Relaxed structures: P42/mnm V8N(100) on F-43m GaSb(110)

2 cells of V8N(100) on 2 of GaSb(110), with [001] along [001]; the film is strained by +3.4% and −0.4% in the plane and −1.5% along its normal. The learned potential PET-MAD placed the film on the substrate, for up to three pairs of terminations. DFT then relaxed up to 6 Å on each side of the interface, with the rest of the substrate held and the rest of the film rigid, and the same atoms of each slab alone.

The interface (22 Ga, 6 N, 22 Sb and 48 V atoms), relaxed in r2SCAN+rVV10:
98
Lattice="0 6.1097 0 -8.6404 0 0 0 0 48" pbc="T T F"
Sb -6.486 1.736 6.507
Sb -2.166 1.736 6.507
Ga -4.328 0.458 7.287
Ga -0.007 0.458 7.287
Ga -6.476 3.026 8.845
Ga -2.155 3.026 8.845
Sb -8.637 4.568 8.972
Sb -4.317 4.568 8.972
Ga -8.637 0.015 11.115
Ga -4.317 0.015 11.115
Sb -6.477 1.552 11.079
Sb -2.157 1.552 11.079
Ga -6.48 3.055 13.261
Ga -2.16 3.055 13.261
Sb -4.32 4.582 13.261
Sb 0 4.582 13.261
Ga -4.32 0 15.421
Ga 0 0 15.421
Sb -6.48 1.527 15.421
Sb -2.16 1.527 15.421
Ga -6.48 3.055 17.581
Ga -2.16 3.055 17.581
Sb -4.32 4.582 17.581
Sb 0 4.582 17.581
Ga -4.32 0 19.741
Ga 0 0 19.741
Sb -6.48 1.527 19.741
Sb -2.16 1.527 19.741
Ga -6.48 3.055 21.902
Ga -2.16 3.055 21.902
Sb -4.32 4.582 21.902
Sb 0 4.582 21.902
Sb -6.484 1.514 24.047
Sb -2.166 1.52 24.043
Ga -4.331 0.001 24.063
Ga 0.001 6.108 24.06
Ga -2.184 3.126 26.132
Ga -6.474 3.043 26.184
Sb -8.619 4.588 26.225
Sb -4.359 4.622 26.253
Sb -2.279 1.628 28.32
Sb -6.421 1.69 28.504
Ga -8.523 5.622 28.628
Ga -4.45 5.615 28.703
V -1.966 3.3 30.326
V -2.025 6.06 30.302
V -0.046 1.646 30.445
V -4.327 1.628 30.63
V -6.577 6.085 30.61
V -6.619 3.262 30.653
V -0.053 4.668 30.865
V -4.382 4.685 30.979
N -3.348 3.113 31.607
N -3.332 0.13 31.654
V -2.357 1.623 32.593
V -0.112 0.132 32.653
V -6.672 1.612 32.68
V -0.12 3.091 32.67
V -2.368 4.656 32.675
V -6.658 4.673 32.768
V -4.698 0.133 32.999
V -4.693 3.096 32.996
V -0.366 1.609 34.572
V -0.377 4.674 34.59
V -2.341 0.09 34.869
V -4.424 1.614 34.948
V -2.342 3.136 34.857
V -4.42 4.667 34.95
V -6.683 0.09 34.975
V -6.688 3.14 34.968
N -7.655 1.614 35.927
N -7.655 4.669 35.927
V -8.618 0.086 36.882
V -2.241 1.61 36.905
V -8.618 3.14 36.882
V -2.241 4.665 36.905
V -4.32 0.088 37.028
V -4.32 3.143 37.028
V -6.276 1.617 37.25
V -6.276 4.672 37.25
V -2.037 0.082 38.868
V -2.037 3.137 38.868
V 0 1.61 39.07
V 0 4.665 39.07
V -6.521 0.085 39.164
V -6.521 3.14 39.164
V -4.314 1.613 39.296
V -4.314 4.668 39.296
N -3.36 0.084 40.366
N -3.36 3.139 40.366
V -2.161 1.611 40.908
V -2.161 4.666 40.908
V -0.031 0.08 41.058
V -6.66 1.608 41.127
V -0.031 3.135 41.058
V -6.66 4.663 41.127
V -4.859 0.083 41.521
V -4.859 3.138 41.521

The strained slab of P42/mnm V8N(100) alone (6 N and 48 V atoms), relaxed in r2SCAN+rVV10:
54
Lattice="0 6.1097 0 -8.6404 0 0 0 0 25.6" pbc="T T F"
V -1.922 0.076 7.147
V -1.922 3.131 7.147
V -6.626 0.076 7.615
V -0.072 1.603 7.622
V -6.626 3.13 7.615
V -0.072 4.658 7.622
V -4.514 1.603 7.76
V -4.514 4.658 7.76
N -3.317 0.076 8.402
N -3.317 3.131 8.402
V -2.375 1.603 9.459
V -2.375 4.658 9.459
V -0.152 0.076 9.559
V -6.674 1.603 9.628
V -0.152 3.131 9.559
V -6.674 4.658 9.628
V -4.662 0.076 9.846
V -4.662 3.131 9.846
V -0.382 1.603 11.463
V -0.382 4.658 11.463
V -2.36 0.075 11.722
V -2.36 3.13 11.722
V -4.423 1.604 11.819
V -4.423 4.658 11.819
V -6.684 0.077 11.85
V -6.684 3.132 11.85
N -7.662 1.604 12.802
N -7.662 4.659 12.802
V -8.624 0.075 13.758
V -2.248 1.599 13.781
V -8.624 3.13 13.758
V -2.248 4.654 13.781
V -4.326 0.078 13.903
V -4.326 3.133 13.903
V -6.282 1.606 14.125
V -6.282 4.661 14.125
V -2.043 0.072 15.743
V -2.043 3.127 15.743
V -0.006 1.6 15.946
V -0.006 4.655 15.946
V -6.528 0.075 16.039
V -6.528 3.13 16.039
V -4.321 1.602 16.171
V -4.321 4.657 16.171
N -3.366 0.074 17.241
N -3.366 3.129 17.241
V -2.167 1.601 17.784
V -2.167 4.656 17.784
V -0.038 0.07 17.933
V -0.038 3.125 17.933
V -6.666 1.598 18.002
V -6.666 4.653 18.002
V -4.866 0.072 18.396
V -4.866 3.127 18.396

The interface (22 Ga, 6 N, 22 Sb and 48 V atoms), relaxed in r2SCAN+rVV10:
98
Lattice="0 6.1097 0 -8.6404 0 0 0 0 50.4" pbc="T T F"
Sb -6.486 1.736 7.352
Sb -2.166 1.736 7.352
Ga -4.328 0.458 8.131
Ga -0.007 0.458 8.131
Ga -6.476 3.026 9.689
Ga -2.155 3.026 9.689
Sb -8.637 4.568 9.817
Sb -4.317 4.568 9.817
Sb -6.477 1.552 11.924
Sb -2.157 1.552 11.924
Ga -8.637 0.015 11.96
Ga -4.317 0.015 11.96
Ga -6.48 3.055 14.106
Ga -2.16 3.055 14.106
Sb -4.32 4.582 14.106
Sb 0 4.582 14.106
Ga -4.32 0 16.266
Ga 0 0 16.266
Sb -6.48 1.527 16.266
Sb -2.16 1.527 16.266
Ga -6.48 3.055 18.426
Ga -2.16 3.055 18.426
Sb -4.32 4.582 18.426
Sb 0 4.582 18.426
Ga -4.32 0 20.586
Ga 0 0 20.586
Sb -6.48 1.527 20.586
Sb -2.16 1.527 20.586
Ga -6.48 3.055 22.746
Ga -2.16 3.055 22.746
Sb -4.32 4.582 22.746
Sb 0 4.582 22.746
Sb -6.435 1.485 24.836
Ga -0.04 0.063 24.874
Sb -2.224 1.549 24.981
Ga -4.301 6.012 24.971
Ga -6.313 3.224 26.808
Sb -0.025 4.468 26.899
Ga -2.357 3.186 27.128
Sb -4.359 4.883 27.368
Sb -6.426 1.482 28.866
Ga -8.58 5.904 29.042
Sb -2.104 2.786 30.012
Ga -4.331 1.224 30.822
V -8.41 1.432 30.914
V -6.43 3.114 31.01
V -8.516 4.256 31.035
V -6.512 5.878 31.045
V -2.068 4.542 32.342
V -2.079 1.359 32.376
V -4.058 3.003 32.736
V -6.202 1.429 32.871
V -4.078 5.904 32.884
V -6.242 4.47 32.964
V -8.416 6.007 33.014
V -8.385 2.939 33.064
N -0.882 4.466 33.846
N -0.878 1.412 33.86
V -4.031 1.428 34.81
V -1.837 2.947 34.754
V -4.018 4.45 34.836
V -1.823 6 34.802
V -6.133 2.931 34.93
V -6.13 6.01 34.933
V -8.131 1.417 35.222
V -8.153 4.476 35.225
V -3.802 2.946 36.771
V -3.802 6.001 36.771
V -1.843 1.425 37.05
V -1.843 4.479 37.05
V -8.389 2.94 37.145
V -8.389 5.995 37.145
V -6.122 1.414 37.167
V -6.122 4.469 37.167
N -5.164 2.942 38.123
N -5.164 5.997 38.123
V -4.19 1.416 39.056
V -1.915 2.947 39.08
V -4.19 4.471 39.056
V -1.915 6.002 39.08
V -8.464 1.414 39.208
V -8.464 4.469 39.208
V -6.504 2.942 39.497
V -6.504 5.997 39.497
V -2.118 1.416 41.02
V -2.118 4.471 41.02
V -4.154 2.943 41.218
V -4.154 5.998 41.218
V -6.266 1.415 41.425
V -8.564 2.945 41.402
V -6.266 4.47 41.425
V -8.564 6 41.402
N -0.729 1.413 42.5
N -0.729 4.468 42.5
V -1.939 2.94 43.014
V -1.939 5.995 43.014
V -4.1 1.411 43.055
V -4.1 4.466 43.055

The strained slab of P42/mnm V8N(100) alone (6 N and 48 V atoms), relaxed in r2SCAN+rVV10:
54
Lattice="0 6.1097 0 -8.6404 0 0 0 0 25.6" pbc="T T F"
V -8.347 1.864 6.708
V -8.342 4.918 6.705
V -6.575 2.934 6.797
V -6.578 5.989 6.795
V -2.181 1.48 8.221
V -2.181 4.533 8.22
V -4.149 3.008 8.56
V -4.15 6.065 8.559
V -6.261 1.453 8.692
V -6.261 4.507 8.692
V -8.441 0.006 8.795
V -8.44 3.06 8.796
N -0.923 1.527 9.627
N -0.923 4.582 9.626
V -4.081 1.509 10.603
V -1.906 3.033 10.556
V -4.081 4.564 10.602
V -1.906 6.088 10.556
V -6.179 3.034 10.741
V -6.179 6.088 10.74
V -8.204 1.505 10.996
V -8.204 4.56 10.995
V -3.852 3.042 12.555
V -3.852 6.097 12.555
V -1.893 1.521 12.834
V -1.893 4.576 12.834
V -8.439 3.036 12.93
V -8.439 6.091 12.93
V -6.172 1.51 12.952
V -6.172 4.565 12.952
N -5.214 3.038 13.908
N -5.214 6.093 13.908
V -4.24 1.512 14.841
V -4.24 4.567 14.841
V -1.966 3.043 14.865
V -1.966 6.098 14.865
V -8.514 1.51 14.992
V -8.514 4.565 14.992
V -6.554 3.039 15.281
V -6.554 6.093 15.281
V -2.168 1.512 16.805
V -2.168 4.567 16.805
V -4.204 3.039 17.003
V -4.204 6.094 17.003
V -6.316 1.512 17.209
V -8.614 3.041 17.187
V -6.316 4.566 17.209
V -8.614 6.096 17.187
N -0.779 1.509 18.285
N -0.779 4.564 18.285
V -4.15 1.507 18.839
V -1.989 3.037 18.799
V -4.15 4.562 18.839
V -1.989 6.092 18.799

The interface (22 Ga, 6 N, 22 Sb and 48 V atoms), relaxed in r2SCAN+rVV10:
98
Lattice="0 6.1097 0 -8.6404 0 0 0 0 50.4" pbc="T T F"
Sb -6.486 1.736 7.207
Sb -2.166 1.736 7.207
Ga -4.328 0.458 7.987
Ga -0.007 0.458 7.987
Ga -6.476 3.026 9.545
Ga -2.155 3.026 9.545
Sb -8.637 4.568 9.672
Sb -4.317 4.568 9.672
Ga -8.637 0.015 11.815
Ga -4.317 0.015 11.815
Sb -6.477 1.552 11.78
Sb -2.157 1.552 11.78
Ga -6.48 3.055 13.961
Ga -2.16 3.055 13.961
Sb -4.32 4.582 13.961
Sb 0 4.582 13.961
Ga -4.32 0 16.121
Ga 0 0 16.121
Sb -6.48 1.527 16.121
Sb -2.16 1.527 16.121
Ga -6.48 3.055 18.281
Ga -2.16 3.055 18.281
Sb -4.32 4.582 18.281
Sb 0 4.582 18.281
Ga -4.32 0 20.441
Ga 0 0 20.441
Sb -6.48 1.527 20.441
Sb -2.16 1.527 20.441
Ga -6.48 3.055 22.602
Ga -2.16 3.055 22.602
Sb -4.32 4.582 22.602
Sb 0 4.582 22.602
Ga -4.266 0.05 24.725
Sb -6.505 1.466 24.711
Sb -2.11 1.565 24.771
Ga -0.031 6.046 24.824
Ga -6.516 3.159 26.701
Sb -4.268 4.524 26.791
Ga -2.066 3.013 27
Sb -8.625 4.678 27.119
Sb -6.288 1.819 28.983
Ga -4.534 5.91 28.961
Sb -2.18 1.353 29.065
Ga -8.575 6.014 29.614
V -6.418 0.055 31.04
V -4.055 1.611 31.01
V -6.429 3.479 31.076
V -4.182 4.67 31.187
N -3.01 0.106 31.838
N -3.044 3.191 31.804
V -8.518 0.035 32.613
V -2.248 1.663 32.818
V -6.456 1.652 32.916
V -8.492 3.172 32.862
V -2.218 4.676 32.851
V -6.462 4.708 33.056
V -4.468 0.126 33.197
V -4.474 3.163 33.211
V -0.147 1.619 34.687
V -0.153 4.684 34.723
V -2.12 0.11 35.042
V -2.119 3.153 35.048
V -4.219 1.633 35.136
V -4.206 4.687 35.146
V -6.474 0.11 35.174
V -6.481 3.151 35.173
N -7.472 1.629 36.087
N -7.457 4.686 36.091
V -8.422 0.101 37.049
V -8.422 3.156 37.049
V -2.045 1.625 37.072
V -2.045 4.68 37.072
V -4.142 0.112 37.168
V -4.142 3.167 37.168
V -6.101 1.639 37.45
V -6.101 4.694 37.45
V -1.802 0.103 39.001
V -1.802 3.158 39.001
V -8.424 1.629 39.236
V -8.424 4.684 39.236
V -6.31 0.106 39.407
V -4.124 1.635 39.419
V -6.31 3.161 39.407
V -4.124 4.689 39.419
N -3.18 0.106 40.355
N -3.18 3.161 40.355
V -8.525 0.099 41.258
V -2.056 1.632 41.26
V -8.525 3.154 41.258
V -2.056 4.686 41.26
V -6.355 1.629 41.421
V -6.355 4.684 41.421
V -4.397 0.108 41.795
V -4.397 3.163 41.795
V -8.627 1.62 43.135
V -8.627 4.675 43.135
V -1.891 0.102 43.227
V -1.891 3.157 43.227

The strained slab of P42/mnm V8N(100) alone (6 N and 48 V atoms), relaxed in r2SCAN+rVV10:
54
Lattice="0 6.1097 0 -8.6404 0 0 0 0 25.6" pbc="T T F"
V -6.373 0.108 6.787
V -4.25 1.635 6.787
V -6.374 3.162 6.787
V -4.25 4.691 6.787
N -3.013 0.109 7.323
N -3.013 3.164 7.323
V -8.576 0.11 8.391
V -2.212 1.638 8.407
V -8.576 3.165 8.391
V -2.212 4.693 8.407
V -6.448 1.638 8.62
V -6.448 4.693 8.62
V -4.422 0.111 8.794
V -4.422 3.166 8.794
V -0.13 1.637 10.314
V -0.13 4.692 10.314
V -2.101 0.11 10.614
V -2.101 3.164 10.614
V -6.453 0.113 10.791
V -4.19 1.641 10.756
V -6.453 3.168 10.791
V -4.19 4.695 10.756
N -7.442 1.638 11.699
N -7.442 4.693 11.699
V -8.405 0.108 12.653
V -2.028 1.632 12.676
V -8.405 3.163 12.653
V -2.028 4.687 12.676
V -4.125 0.119 12.772
V -4.125 3.174 12.772
V -6.083 1.646 13.054
V -6.083 4.701 13.054
V -1.785 0.11 14.605
V -1.785 3.164 14.605
V -8.406 1.636 14.84
V -8.406 4.691 14.84
V -6.293 0.113 15.011
V -4.107 1.641 15.023
V -6.293 3.168 15.011
V -4.107 4.696 15.023
N -3.163 0.113 15.959
N -3.163 3.168 15.959
V -8.508 0.106 16.863
V -2.039 1.639 16.864
V -8.508 3.161 16.863
V -2.039 4.693 16.864
V -6.338 1.636 17.025
V -6.338 4.691 17.025
V -4.38 0.115 17.399
V -4.38 3.17 17.399
V -8.61 1.627 18.739
V -8.61 4.682 18.739
V -1.874 0.109 18.832
V -1.874 3.164 18.832
